Relaxed structures: P-43m Cu3TaTe4(110) on I4/mmm Bi2O2Se(103)

2 cells of Cu3TaTe4(110) on 3 of Bi2O2Se(103), with [1-11] along [3-3-1]; the film is strained by +1.1% and −1.4% in the plane and +0.2% along its normal. The learned potential PET-MAD placed the film on the substrate, for up to three pairs of terminations. DFT then relaxed up to 6 Å on each side of the interface, with the rest of the substrate held and the rest of the film rigid, and the same atoms of each slab alone.

The interface (48 Bi, 36 Cu, 48 O, 24 Se, 12 Ta and 48 Te atoms), relaxed in r2SCAN+rVV10:
216
Lattice="-5.8267 -8.4443 0 5.8267 -8.4443 0 0 0 61.44" pbc="T T F"
O -1.971 -10.204 6.755
O 1.914 -10.204 6.755
O -0.029 -1.759 6.755
Bi -1.965 -12.443 7.284
Bi 1.919 -12.443 7.284
Bi -0.023 -3.998 7.284
Se -0.012 -14.897 7.549
Se -1.955 -6.453 7.549
Se 1.93 -6.453 7.549
Bi -3.964 -9.367 7.588
Bi -0.08 -9.367 7.588
Bi 3.804 -9.367 7.588
O -0.02 -11.511 8.093
O -1.963 -3.067 8.093
O 1.922 -3.067 8.093
O -1.952 -12.75 9.479
O 1.933 -12.75 9.479
O -0.009 -4.306 9.479
Bi -3.889 -6.596 9.882
Bi -0.004 -6.596 9.882
Bi 3.88 -6.596 9.882
Se -1.916 -9.255 10.113
Se 1.968 -9.255 10.113
Se 0.026 -0.81 10.113
Bi -0.011 -11.906 10.432
Bi -1.953 -3.462 10.432
Bi 1.931 -3.462 10.432
O -0.008 -14.091 10.9
O -1.95 -5.647 10.9
O 1.934 -5.647 10.9
O -3.885 -7.039 12.264
O 0 -7.039 12.264
O 3.885 -7.039 12.264
Bi -3.884 -9.292 12.8
Bi 0 -9.292 12.8
Bi 3.885 -9.292 12.8
Se -1.942 -11.931 12.967
Se 1.942 -11.931 12.967
Se 0 -3.487 12.967
Bi 0 -14.57 13.134
Bi -1.942 -6.126 13.134
Bi 1.942 -6.126 13.134
O 0 -16.823 13.67
O -1.942 -8.379 13.67
O 1.942 -8.379 13.67
O -3.884 -9.719 15.076
O 0 -9.719 15.076
O 3.885 -9.719 15.076
Bi 0 -11.972 15.611
Bi -1.942 -3.528 15.611
Bi 1.942 -3.528 15.611
Se -3.884 -6.167 15.779
Se 0 -6.167 15.779
Se 3.885 -6.167 15.779
Bi -1.942 -8.806 15.946
Bi 1.942 -8.806 15.946
Bi 0 -0.362 15.946
O -1.942 -11.059 16.481
O 1.942 -11.059 16.481
O 0 -2.615 16.481
O 0 -12.4 17.887
O -1.942 -3.955 17.887
O 1.942 -3.955 17.887
Bi 0 -14.653 18.423
Bi -1.942 -6.208 18.423
Bi 1.942 -6.208 18.423
Se -3.884 -8.848 18.59
Se 0 -8.848 18.59
Se 3.885 -8.848 18.59
Bi -1.942 -11.487 18.757
Bi 1.942 -11.487 18.757
Bi 0 -3.042 18.757
O -1.942 -13.74 19.293
O 1.942 -13.74 19.293
O 0 -5.295 19.293
O 0 -15.08 20.699
O -1.942 -6.636 20.699
O 1.942 -6.636 20.699
Bi -1.942 -8.889 21.234
Bi 1.942 -8.889 21.234
Bi 0 -0.444 21.234
Se 0 -11.528 21.402
Se -1.942 -3.084 21.402
Se 1.942 -3.084 21.402
Bi -3.885 -5.723 21.569
Bi 0 -5.723 21.569
Bi 3.885 -5.723 21.569
O -3.884 -7.976 22.105
O 0 -7.976 22.105
O 3.885 -7.976 22.105
O -1.974 -9.37 23.457
O 1.951 -9.38 23.451
O 0.007 -0.917 23.478
Bi -1.954 -11.555 24.031
Bi 1.917 -11.539 24.015
Bi -0.004 -3.105 24.018
Se -0.034 -14.241 24.291
Se -1.886 -5.768 24.323
Se 1.948 -5.772 24.349
Bi -3.898 -8.403 24.408
Bi -0.004 -8.387 24.412
Bi 3.891 -8.392 24.428
O -0.025 -10.7 24.909
O 3.878 -10.722 24.936
O -3.888 -10.677 24.952
O -1.948 -11.968 26.348
O 1.882 -11.956 26.329
O 0.014 -3.492 26.35
Se 1.863 -8.674 26.698
Se -1.859 -8.644 26.761
Se -0.029 -0.199 26.841
Bi 1.907 -14.087 26.853
Bi -0.125 -5.615 26.855
Bi 3.829 -5.605 26.938
Bi 3.853 -10.959 27.133
Bi -0.011 -10.805 27.134
Bi -3.918 -10.861 27.155
O -1.981 -4.792 27.631
O -0.024 -13.394 27.858
O 1.934 -4.768 27.857
Cu 0.527 -14.182 29.527
Cu 1.416 -5.592 29.53
Te -3.419 -7.481 29.561
Te 2.847 -7.687 29.663
Te -0.313 -5.159 31.345
Te -0.457 -9.522 31.458
Ta 1.108 -7.415 31.604
Cu -1.823 -7.304 31.583
Te -0.549 -13.624 31.736
Te -0.407 -1.116 31.7
Ta -4.823 -7.351 31.759
Cu 3.999 -7.421 31.913
Te -3.269 -11.589 33.619
Te 2.552 -11.569 33.609
Cu 0.963 -9.513 33.645
Cu 1.005 -5.234 33.635
Cu 1.101 -13.694 33.743
Cu -4.705 -9.449 33.759
Te -3.168 -7.331 33.824
Te 2.429 -7.383 33.911
Te -0.479 -13.765 35.788
Cu -1.876 -11.582 35.788
Ta 1.033 -11.586 35.788
Te -0.471 -9.402 35.789
Te -0.479 -5.32 35.788
Cu -1.876 -3.137 35.788
Ta 1.033 -3.141 35.788
Te -0.471 -0.958 35.789
Te -3.28 -7.363 37.801
Te 2.547 -7.363 37.801
Cu 1.045 -13.696 37.88
Cu -4.782 -9.476 37.883
Cu 1.045 -9.476 37.883
Cu 1.045 -5.251 37.88
Te -3.279 -11.586 37.962
Te 2.548 -11.586 37.962
Te -0.471 -13.624 39.975
Te -0.479 -9.543 39.975
Ta -4.794 -7.364 39.974
Cu -1.876 -7.359 39.974
Ta 1.033 -7.364 39.974
Cu 3.95 -7.359 39.974
Te -0.471 -5.18 39.975
Te -0.479 -1.098 39.975
Te -3.28 -11.585 41.987
Te 2.547 -11.585 41.987
Cu 1.045 -13.698 42.069
Cu -4.782 -9.474 42.066
Cu 1.045 -9.474 42.066
Te -3.279 -7.363 42.148
Te 2.548 -7.363 42.148
Cu 1.045 -5.253 42.069
Te -0.479 -13.765 44.161
Cu -1.876 -11.582 44.161
Ta 1.033 -11.586 44.161
Te -0.471 -9.402 44.161
Te -0.479 -5.32 44.161
Cu -1.876 -3.137 44.161
Ta 1.033 -3.141 44.161
Te -0.471 -0.958 44.161
Te -3.28 -7.363 46.173
Te 2.547 -7.363 46.173
Cu 1.045 -13.696 46.253
Te -3.279 -11.586 46.334
Te 2.548 -11.586 46.334
Cu -4.782 -9.476 46.256
Cu 1.045 -9.476 46.256
Cu 1.045 -5.251 46.253
Te -0.471 -13.624 48.347
Te -0.479 -9.543 48.347
Ta -4.794 -7.364 48.347
Cu -1.876 -7.359 48.347
Ta 1.033 -7.364 48.347
Cu 3.95 -7.359 48.347
Te -0.471 -5.18 48.347
Te -0.479 -1.098 48.347
Te -3.272 -11.608 50.35
Te 2.555 -11.608 50.35
Cu -4.757 -9.484 50.418
Cu 1.07 -9.484 50.418
Cu 1.013 -13.709 50.455
Te -3.281 -7.358 50.519
Te 2.546 -7.358 50.519
Cu 1.013 -5.264 50.455
Cu -1.862 -11.593 52.532
Ta 1.04 -11.607 52.532
Te -0.513 -9.362 52.461
Ta 1.04 -3.162 52.532
Cu -1.862 -3.149 52.532
Te -0.513 -0.917 52.461
Te -0.439 -13.761 52.597
Te -0.439 -5.317 52.597
Cu -4.621 -9.575 54.223
Cu 1.206 -9.575 54.223
Te -3.254 -11.558 54.736
Te 2.572 -11.558 54.736

The strained slab of P-43m Cu3TaTe4(110) alone (36 Cu, 12 Ta and 48 Te atoms), relaxed in r2SCAN+rVV10:
96
Lattice="-5.8267 -8.4443 0 5.8267 -8.4443 0 0 0 38.4" pbc="T T F"
Te -3.311 -7.395 6.546
Te 2.516 -7.399 6.547
Cu 1.151 -13.854 7.046
Cu 1.151 -5.412 7.044
Te -0.49 -9.548 8.676
Ta -4.836 -7.4 8.746
Cu -1.918 -7.386 8.736
Ta 0.99 -7.401 8.746
Cu 3.909 -7.387 8.736
Te -0.489 -1.104 8.676
Te -0.566 -13.61 8.808
Te -0.565 -5.165 8.807
Te -3.333 -11.601 10.748
Te 2.494 -11.601 10.748
Cu 1.017 -13.735 10.847
Cu -4.862 -9.495 10.81
Cu 0.964 -9.495 10.81
Cu 1.017 -5.291 10.847
Te -3.315 -7.405 10.92
Te 2.511 -7.405 10.92
Te -0.532 -13.79 12.922
Cu -1.929 -11.607 12.922
Ta 0.981 -11.611 12.922
Te -0.523 -9.428 12.922
Te -0.532 -5.346 12.922
Cu -1.929 -3.163 12.922
Ta 0.98 -3.167 12.922
Te -0.523 -0.983 12.922
Te -3.332 -7.389 14.935
Te 2.495 -7.389 14.935
Cu 0.992 -13.721 15.014
Cu -4.834 -9.501 15.017
Cu 0.993 -9.501 15.017
Cu 0.992 -5.277 15.014
Te -3.331 -11.611 15.096
Te 2.495 -11.611 15.096
Te -0.523 -13.65 17.109
Te -0.532 -9.568 17.109
Ta -4.846 -7.389 17.108
Cu -1.929 -7.385 17.108
Ta 0.981 -7.389 17.108
Cu 3.898 -7.385 17.108
Te -0.523 -5.205 17.109
Te -0.532 -1.124 17.109
Te -3.332 -11.611 19.121
Te 2.495 -11.611 19.121
Cu 0.993 -13.723 19.203
Cu -4.834 -9.499 19.2
Cu 0.992 -9.499 19.2
Cu 0.993 -5.279 19.203
Te -3.331 -7.389 19.282
Te 2.495 -7.389 19.282
Te -0.532 -13.79 21.295
Cu -1.929 -11.607 21.295
Ta 0.981 -11.611 21.295
Te -0.523 -9.428 21.295
Te -0.532 -5.346 21.295
Cu -1.929 -3.163 21.295
Ta 0.98 -3.167 21.295
Te -0.523 -0.983 21.295
Te -3.332 -7.389 23.307
Te 2.495 -7.389 23.307
Cu 0.992 -13.721 23.387
Cu -4.834 -9.501 23.39
Cu 0.993 -9.501 23.39
Cu 0.992 -5.277 23.387
Te -3.331 -11.611 23.468
Te 2.495 -11.611 23.468
Te -0.523 -13.65 25.481
Te -0.532 -9.568 25.481
Ta -4.846 -7.389 25.481
Cu -1.929 -7.385 25.481
Ta 0.981 -7.389 25.481
Cu 3.898 -7.385 25.481
Te -0.523 -5.205 25.481
Te -0.532 -1.124 25.481
Te -3.324 -11.633 27.484
Te 2.503 -11.633 27.484
Cu 0.961 -13.734 27.589
Cu -4.809 -9.509 27.552
Cu 1.018 -9.509 27.552
Cu 0.961 -5.29 27.589
Te -3.333 -7.383 27.653
Te 2.494 -7.383 27.653
Te -0.566 -9.387 29.595
Te -0.566 -0.943 29.595
Te -0.491 -13.787 29.731
Cu -1.914 -11.619 29.666
Ta 0.987 -11.632 29.666
Te -0.491 -5.343 29.731
Cu -1.914 -3.174 29.666
Ta 0.987 -3.188 29.666
Cu -4.673 -9.601 31.357
Cu 1.153 -9.601 31.357
Te -3.307 -11.584 31.869
Te 2.52 -11.584 31.869
